Relaxed structures from a DFT study of MoCp(CO)2(NO) adsorbed on Mo(110) precovered with 11.4 H per nm²

They can include metastable forms and reference structures, such as a clean host or a free molecule. Learned potentials proposed many of the starting structures, and made any amorphous part.

A slab (C7H25Mo101NO3), relaxed in rev-vdW-DF2 with the first 50 atoms held:
137
Lattice="13.6343 0 0 -4.5448 12.8545 0 0 0 25" pbc="T T F"
Mo 0 0 6
Mo 2.727 0 6
Mo 5.454 0 6
Mo 8.181 0 6
Mo 10.907 0 6
Mo -0.909 2.571 6
Mo 1.818 2.571 6
Mo 4.545 2.571 6
Mo 7.272 2.571 6
Mo 9.998 2.571 6
Mo -1.818 5.142 6
Mo 0.909 5.142 6
Mo 3.636 5.142 6
Mo 6.363 5.142 6
Mo 9.089 5.142 6
Mo -2.727 7.713 6
Mo 0 7.713 6
Mo 2.727 7.713 6
Mo 5.454 7.713 6
Mo 8.181 7.713 6
Mo -3.636 10.284 6
Mo -0.909 10.284 6
Mo 1.818 10.284 6
Mo 4.545 10.284 6
Mo 7.272 10.284 6
Mo 0.909 1.286 8.226
Mo 3.636 1.286 8.226
Mo 6.363 1.286 8.226
Mo 9.089 1.286 8.226
Mo 11.816 1.286 8.226
Mo 0 3.856 8.226
Mo 2.727 3.856 8.226
Mo 5.454 3.856 8.226
Mo 8.181 3.856 8.226
Mo 10.907 3.856 8.226
Mo -0.909 6.427 8.226
Mo 1.818 6.427 8.226
Mo 4.545 6.427 8.226
Mo 7.272 6.427 8.226
Mo 9.999 6.427 8.226
Mo -1.818 8.998 8.226
Mo 0.909 8.998 8.226
Mo 3.636 8.998 8.226
Mo 6.363 8.998 8.226
Mo 9.089 8.998 8.226
Mo -2.727 11.569 8.226
Mo 0 11.569 8.226
Mo 2.727 11.569 8.226
Mo 5.454 11.569 8.226
Mo 8.181 11.569 8.226
Mo 1.837 2.556 10.438
Mo 10.014 2.603 10.413
Mo 0.918 5.141 10.442
Mo -1.793 5.167 10.418
Mo 9.112 5.155 10.446
Mo 2.729 7.703 10.439
Mo 5.476 7.7 10.437
Mo 8.194 7.714 10.446
Mo 1.801 10.251 10.416
Mo 4.548 10.279 10.448
Mo -1.814 12.844 10.446
Mo 3.609 12.832 10.429
Mo 10.908 0.001 10.468
Mo 13.625 0.003 10.466
Mo 4.582 2.539 10.478
Mo -0.905 2.573 10.456
Mo 7.294 2.554 10.524
Mo 3.657 5.127 10.452
Mo 6.404 5.117 10.477
Mo -2.718 7.723 10.451
Mo 0.002 7.709 10.453
Mo -0.914 10.273 10.45
Mo 7.27 10.289 10.463
Mo 9.995 10.286 10.45
Mo 0.905 12.829 10.454
Mo 3.685 1.22 12.638
Mo 9.189 1.229 12.577
Mo 0.926 1.273 12.648
Mo 2.76 3.824 12.615
Mo 0.093 3.87 12.558
Mo 10.954 3.857 12.598
Mo -0.842 6.412 12.634
Mo 4.587 6.41 12.615
Mo 7.35 6.407 12.637
Mo 10.063 6.397 12.625
Mo 0.942 8.939 12.641
Mo 3.653 8.913 12.557
Mo -1.783 8.977 12.645
Mo 6.378 8.988 12.647
Mo 9.111 8.979 12.632
Mo 0.054 11.521 12.628
Mo 2.728 11.466 12.584
Mo -2.702 11.555 12.634
Mo 8.194 11.565 12.649
Mo 11.91 1.363 12.715
Mo 5.449 3.866 12.709
Mo 1.86 6.401 12.671
Mo 5.417 11.455 12.694
Mo 6.444 1.252 12.814
Mo 8.253 3.803 12.805
H 10.591 0.218 13.527
H 2.218 0.358 13.725
H 3.875 2.804 13.715
H 1.312 2.94 13.705
H 0.41 5.513 13.748
H 3.155 5.483 13.731
H 11.372 5.505 13.7
H 5.925 5.72 13.721
H -0.506 8.075 13.744
H 2.212 8.059 13.749
H 4.928 8.07 13.705
H 7.672 8.074 13.725
H 10.4 8.09 13.719
H -1.438 10.637 13.723
H 1.286 10.584 13.737
H 9.478 10.65 13.715
H 4.948 0.34 13.781
H 13.155 0.416 13.796
H 8.602 5.52 13.776
H 6.719 10.604 13.788
N 7.981 0.282 14.008
C 9.814 2.67 14.142
O 3.861 11.77 14.312
O 11.143 2.741 14.401
C 6.673 3.053 14.398
O 5.691 3.711 14.863
Mo 8.2 1.952 15.082
H 10.164 0.524 16.898
C 9.294 1.169 17
C 9.308 2.596 17.036
H 10.194 3.224 16.977
H 3.044 12.568 17.027
C 7.934 0.744 17.075
C 7.959 3.049 17.139
H 6.023 1.919 17.205
C 7.11 1.901 17.167
H 7.627 4.084 17.159

A slab (C7H25Mo101NO3), relaxed in rev-vdW-DF2 with the first 50 atoms held:
137
Lattice="13.6343 0 0 -4.5448 12.8545 0 0 0 25" pbc="T T F"
Mo 0 0 6
Mo 2.727 0 6
Mo 5.454 0 6
Mo 8.181 0 6
Mo 10.907 0 6
Mo -0.909 2.571 6
Mo 1.818 2.571 6
Mo 4.545 2.571 6
Mo 7.272 2.571 6
Mo 9.998 2.571 6
Mo -1.818 5.142 6
Mo 0.909 5.142 6
Mo 3.636 5.142 6
Mo 6.363 5.142 6
Mo 9.089 5.142 6
Mo -2.727 7.713 6
Mo 0 7.713 6
Mo 2.727 7.713 6
Mo 5.454 7.713 6
Mo 8.181 7.713 6
Mo -3.636 10.284 6
Mo -0.909 10.284 6
Mo 1.818 10.284 6
Mo 4.545 10.284 6
Mo 7.272 10.284 6
Mo 0.909 1.286 8.226
Mo 3.636 1.286 8.226
Mo 6.363 1.286 8.226
Mo 9.089 1.286 8.226
Mo 11.816 1.286 8.226
Mo 0 3.856 8.226
Mo 2.727 3.856 8.226
Mo 5.454 3.856 8.226
Mo 8.181 3.856 8.226
Mo 10.907 3.856 8.226
Mo -0.909 6.427 8.226
Mo 1.818 6.427 8.226
Mo 4.545 6.427 8.226
Mo 7.272 6.427 8.226
Mo 9.999 6.427 8.226
Mo -1.818 8.998 8.226
Mo 0.909 8.998 8.226
Mo 3.636 8.998 8.226
Mo 6.363 8.998 8.226
Mo 9.089 8.998 8.226
Mo -2.727 11.569 8.226
Mo 0 11.569 8.226
Mo 2.727 11.569 8.226
Mo 5.454 11.569 8.226
Mo 8.181 11.569 8.226
Mo 5.467 0.028 10.424
Mo -0.903 2.557 10.433
Mo 7.296 2.602 10.426
Mo 10.009 2.566 10.443
Mo 0.915 5.143 10.44
Mo 11.816 5.129 10.435
Mo 6.376 5.155 10.446
Mo 5.454 7.716 10.447
Mo 10.895 7.677 10.431
Mo -0.935 10.254 10.427
Mo 7.281 10.276 10.448
Mo 9.999 10.255 10.447
Mo 3.651 12.849 10.445
Mo 6.384 12.841 10.44
Mo 1.86 2.538 10.476
Mo 4.565 2.588 10.461
Mo 3.657 5.138 10.457
Mo 9.092 5.144 10.455
Mo -0.002 7.712 10.463
Mo 2.716 7.717 10.488
Mo 8.181 7.703 10.453
Mo 1.823 10.285 10.46
Mo 4.541 10.287 10.461
Mo -4.511 12.821 10.476
Mo -1.79 12.838 10.49
Mo 6.47 1.244 12.572
Mo 9.183 1.293 12.564
Mo 11.872 1.262 12.643
Mo 0.028 3.796 12.618
Mo 8.229 3.836 12.636
Mo 2.755 3.869 12.629
Mo -0.914 6.298 12.605
Mo 4.588 6.419 12.627
Mo 10.031 6.366 12.646
Mo -1.816 8.959 12.598
Mo 6.393 8.978 12.633
Mo 9.145 8.963 12.628
Mo 0.101 11.505 12.553
Mo 8.24 11.505 12.631
Mo 5.487 11.555 12.643
Mo 0.903 1.281 12.682
Mo 5.492 3.781 12.673
Mo 10.95 3.829 12.661
Mo 1.86 6.394 12.662
Mo 7.294 6.382 12.652
Mo 3.672 9.013 12.654
Mo 2.828 11.633 12.717
Mo 3.739 1.239 12.845
Mo 0.874 8.896 12.757
Mo -2.628 11.546 12.802
H 1.49 10.521 13.52
H 0.389 7.269 13.618
H 10.411 0.361 13.704
H 6.839 2.899 13.701
H 9.507 2.928 13.728
H 0.277 5.323 13.726
H 5.841 5.528 13.74
H 7.676 8.048 13.7
H 10.403 8.026 13.712
H 4.947 8.095 13.722
H 6.769 10.638 13.718
H 13.081 0.314 13.754
H 12.212 2.913 13.75
H 1.283 2.958 13.751
H 8.567 5.491 13.754
H 11.261 5.494 13.791
H 3.155 5.566 13.764
H 2.307 8.139 13.761
H 9.484 10.625 13.778
H 4.082 10.71 13.81
O 4.019 3.003 13.903
N 2.165 0.438 13.974
C 5.226 0.068 14.121
C -1.065 10.515 14.14
O 6.55 0.152 14.403
O -0.73 9.236 14.413
Mo -1.015 12.313 15.026
H 1.351 11.837 16.872
C 4.244 0.496 17.007
H 4.782 1.44 16.954
H -0.641 10.011 16.975
C -0.757 11.091 17.018
C 0.289 12.047 16.97
C 2.832 0.337 17.098
H 2.1 1.141 17.112
H -2.99 11.345 17.13
C -2.001 11.796 17.094

A slab (C7H25Mo101NO3), relaxed in rev-vdW-DF2 with the first 50 atoms held:
137
Lattice="13.6343 0 0 -4.5448 12.8545 0 0 0 25" pbc="T T F"
Mo 0 0 6
Mo 2.727 0 6
Mo 5.454 0 6
Mo 8.181 0 6
Mo 10.907 0 6
Mo -0.909 2.571 6
Mo 1.818 2.571 6
Mo 4.545 2.571 6
Mo 7.272 2.571 6
Mo 9.998 2.571 6
Mo -1.818 5.142 6
Mo 0.909 5.142 6
Mo 3.636 5.142 6
Mo 6.363 5.142 6
Mo 9.089 5.142 6
Mo -2.727 7.713 6
Mo 0 7.713 6
Mo 2.727 7.713 6
Mo 5.454 7.713 6
Mo 8.181 7.713 6
Mo -3.636 10.284 6
Mo -0.909 10.284 6
Mo 1.818 10.284 6
Mo 4.545 10.284 6
Mo 7.272 10.284 6
Mo 0.909 1.286 8.226
Mo 3.636 1.286 8.226
Mo 6.363 1.286 8.226
Mo 9.089 1.286 8.226
Mo 11.816 1.286 8.226
Mo 0 3.856 8.226
Mo 2.727 3.856 8.226
Mo 5.454 3.856 8.226
Mo 8.181 3.856 8.226
Mo 10.907 3.856 8.226
Mo -0.909 6.427 8.226
Mo 1.818 6.427 8.226
Mo 4.545 6.427 8.226
Mo 7.272 6.427 8.226
Mo 9.999 6.427 8.226
Mo -1.818 8.998 8.226
Mo 0.909 8.998 8.226
Mo 3.636 8.998 8.226
Mo 6.363 8.998 8.226
Mo 9.089 8.998 8.226
Mo -2.727 11.569 8.226
Mo 0 11.569 8.226
Mo 2.727 11.569 8.226
Mo 5.454 11.569 8.226
Mo 8.181 11.569 8.226
Mo 8.2 0.004 10.437
Mo -0.907 2.57 10.435
Mo 10.014 2.573 10.441
Mo -1.815 5.141 10.444
Mo 0.91 5.141 10.428
Mo 6.381 5.146 10.444
Mo 9.092 5.137 10.446
Mo 5.458 7.707 10.446
Mo 10.901 7.689 10.423
Mo 4.562 10.273 10.441
Mo 7.287 10.269 10.441
Mo 10.004 10.254 10.439
Mo 6.385 12.84 10.442
Mo 5.462 0.041 10.462
Mo 1.852 2.549 10.467
Mo 4.567 2.572 10.479
Mo 7.286 2.576 10.463
Mo 3.653 5.136 10.456
Mo 0.002 7.719 10.465
Mo 2.721 7.714 10.463
Mo 8.185 7.699 10.451
Mo -0.91 10.278 10.455
Mo 1.817 10.278 10.454
Mo -4.513 12.823 10.472
Mo -1.793 12.836 10.482
Mo 9.182 1.258 12.608
Mo 11.861 1.254 12.64
Mo 0.016 3.824 12.63
Mo 8.232 3.84 12.642
Mo 2.733 3.871 12.621
Mo -0.896 6.348 12.57
Mo 1.826 6.427 12.648
Mo 4.59 6.404 12.622
Mo 10.027 6.354 12.637
Mo 3.651 8.933 12.644
Mo 9.157 8.949 12.618
Mo -1.785 8.958 12.604
Mo 6.407 8.954 12.625
Mo 2.844 11.514 12.589
Mo 5.529 11.515 12.63
Mo 8.242 11.497 12.624
Mo 0.152 11.567 12.641
Mo 6.473 1.205 12.71
Mo 0.874 1.298 12.661
Mo 5.477 3.787 12.662
Mo 10.942 3.811 12.655
Mo 7.294 6.368 12.655
Mo 0.884 8.92 12.737
Mo 3.636 1.232 12.827
Mo -2.627 11.527 12.77
H 7.878 0.269 13.63
H 1.503 10.611 13.633
H 10.428 0.347 13.719
H 13.079 0.3 13.741
H 9.497 2.913 13.736
H 6.872 2.966 13.668
H 0.396 5.504 13.703
H 5.84 5.511 13.742
H 11.303 5.474 13.736
H 3.139 5.569 13.727
H 7.689 8.043 13.701
H 10.419 8.005 13.697
H 4.962 8.071 13.722
H 4.079 10.611 13.706
H 6.786 10.609 13.729
H 12.209 2.916 13.751
H 1.261 2.975 13.759
H 8.571 5.501 13.768
H 2.188 8.048 13.815
H 9.496 10.617 13.764
O 4.004 3.001 13.876
N 2.071 0.406 13.96
C -1.015 10.505 14.142
C 4.988 0.379 14.367
O -0.672 9.218 14.402
O 5.998 1.017 14.804
Mo -1.172 12.287 15.07
H -0.623 10.016 17.015
H -3.141 10.998 17.002
C -2.228 11.587 17.048
C 2.401 0.154 17.093
C 3.776 0.517 17.111
H 1.56 0.843 17.059
H 4.177 1.527 17.104
C -0.894 11.067 17.061
H 1.09 12.113 17.084
C 0.004 12.166 17.101

A slab (C7H25Mo101NO3), relaxed in rev-vdW-DF2 with the first 50 atoms held:
137
Lattice="13.6343 0 0 -4.5448 12.8545 0 0 0 25" pbc="T T F"
Mo 0 0 6
Mo 2.727 0 6
Mo 5.454 0 6
Mo 8.181 0 6
Mo 10.907 0 6
Mo -0.909 2.571 6
Mo 1.818 2.571 6
Mo 4.545 2.571 6
Mo 7.272 2.571 6
Mo 9.998 2.571 6
Mo -1.818 5.142 6
Mo 0.909 5.142 6
Mo 3.636 5.142 6
Mo 6.363 5.142 6
Mo 9.089 5.142 6
Mo -2.727 7.713 6
Mo 0 7.713 6
Mo 2.727 7.713 6
Mo 5.454 7.713 6
Mo 8.181 7.713 6
Mo -3.636 10.284 6
Mo -0.909 10.284 6
Mo 1.818 10.284 6
Mo 4.545 10.284 6
Mo 7.272 10.284 6
Mo 0.909 1.286 8.226
Mo 3.636 1.286 8.226
Mo 6.363 1.286 8.226
Mo 9.089 1.286 8.226
Mo 11.816 1.286 8.226
Mo 0 3.856 8.226
Mo 2.727 3.856 8.226
Mo 5.454 3.856 8.226
Mo 8.181 3.856 8.226
Mo 10.907 3.856 8.226
Mo -0.909 6.427 8.226
Mo 1.818 6.427 8.226
Mo 4.545 6.427 8.226
Mo 7.272 6.427 8.226
Mo 9.999 6.427 8.226
Mo -1.818 8.998 8.226
Mo 0.909 8.998 8.226
Mo 3.636 8.998 8.226
Mo 6.363 8.998 8.226
Mo 9.089 8.998 8.226
Mo -2.727 11.569 8.226
Mo 0 11.569 8.226
Mo 2.727 11.569 8.226
Mo 5.454 11.569 8.226
Mo 8.181 11.569 8.226
Mo 1.837 2.556 10.438
Mo 10.014 2.603 10.413
Mo 0.918 5.141 10.442
Mo -1.793 5.167 10.417
Mo 9.112 5.155 10.446
Mo 2.729 7.703 10.439
Mo 5.476 7.7 10.437
Mo 8.194 7.714 10.446
Mo -0.914 10.273 10.45
Mo 1.801 10.252 10.416
Mo 4.548 10.279 10.448
Mo -1.814 12.843 10.446
Mo 3.61 12.832 10.429
Mo 10.908 0.001 10.468
Mo 13.625 0.003 10.466
Mo 4.582 2.539 10.479
Mo -0.905 2.573 10.456
Mo 7.294 2.554 10.524
Mo 3.658 5.127 10.452
Mo 6.404 5.117 10.477
Mo -2.718 7.723 10.451
Mo 0.002 7.71 10.453
Mo 7.27 10.289 10.463
Mo 9.995 10.287 10.45
Mo 0.906 12.829 10.454
Mo 3.686 1.221 12.638
Mo 9.189 1.227 12.576
Mo 0.926 1.272 12.648
Mo 2.76 3.824 12.615
Mo 0.093 3.87 12.558
Mo 10.954 3.858 12.597
Mo -0.842 6.413 12.635
Mo 4.587 6.409 12.615
Mo 7.351 6.407 12.637
Mo 10.063 6.397 12.625
Mo 0.942 8.939 12.641
Mo 3.653 8.913 12.557
Mo -1.783 8.977 12.645
Mo 6.378 8.988 12.648
Mo 9.111 8.979 12.633
Mo 0.054 11.521 12.628
Mo 2.729 11.467 12.584
Mo -2.702 11.555 12.634
Mo 8.194 11.565 12.649
Mo 11.91 1.364 12.716
Mo 5.449 3.865 12.709
Mo 1.86 6.401 12.671
Mo 5.418 11.455 12.694
Mo 6.445 1.253 12.818
Mo 8.252 3.803 12.804
H 10.591 0.218 13.527
H 2.219 0.358 13.724
H 3.872 2.803 13.716
H 1.312 2.94 13.704
H 0.41 5.513 13.748
H 3.155 5.483 13.731
H 11.371 5.507 13.701
H 5.924 5.717 13.72
H -0.506 8.075 13.745
H 2.212 8.059 13.748
H 4.928 8.069 13.705
H 7.672 8.074 13.726
H 10.4 8.09 13.719
H -1.438 10.637 13.723
H 1.288 10.584 13.735
H 9.478 10.65 13.714
H 4.948 0.339 13.782
H 13.154 0.417 13.796
H 8.601 5.519 13.776
H 6.72 10.603 13.788
N 7.983 0.282 14.011
C 9.813 2.673 14.138
O 3.863 11.769 14.311
O 11.141 2.745 14.402
C 6.672 3.05 14.4
O 5.688 3.707 14.863
Mo 8.204 1.955 15.083
H 10.394 0.869 16.88
C 9.429 1.358 16.991
C 9.206 2.769 17.03
H 9.975 3.535 16.968
H 3.447 12.495 17.022
C 8.161 0.713 17.074
C 7.802 2.991 17.142
H 6.082 1.552 17.223
C 7.155 1.718 17.175
H 7.302 3.956 17.169
